Relaxed surfaces of TiNiSn (F-43m)

Miller indices refer to the conventional cell with roughly a = 5.9 Å. A slab's termination, or an adsorbate's site, needn't be the most stable one. Unless it was free, the lattice is the bulk crystal's, which may come from another functional.

A (100) slab (10 Ni, 10 Sn and 10 Ti atoms), relaxed in r2SCAN:
30
Lattice="5.9054 0 0 0 5.9054 0 0 0 29.4635" pbc="T T F"
Ni 1.476 4.429 7.594
Sn 3.073 0.121 8.711
Sn 5.785 2.832 8.711
Ti 2.873 3.032 8.921
Ti 0.079 5.826 8.921
Ni 1.476 1.476 10.32
Ni 4.429 4.429 10.32
Sn 5.9 0.006 11.801
Sn 2.958 2.947 11.801
Ti 0.009 2.962 11.753
Ti 2.943 5.896 11.753
Ni 4.429 1.476 13.252
Ni 1.476 4.429 13.252
Ti 0.002 0 14.732
Sn 2.954 0 14.732
Ti 2.951 2.953 14.732
Sn 5.904 2.953 14.732
Ni 1.476 1.476 16.211
Ni 4.429 4.429 16.211
Ti 2.943 0.009 17.71
Ti 0.009 2.944 17.71
Sn 2.958 2.958 17.662
Sn 5.9 5.9 17.662
Ni 4.429 1.476 19.143
Ni 1.476 4.429 19.143
Ti 0.079 0.079 20.543
Ti 2.873 2.873 20.543
Sn 5.785 3.073 20.752
Sn 3.073 5.785 20.752
Ni 1.476 1.476 21.87
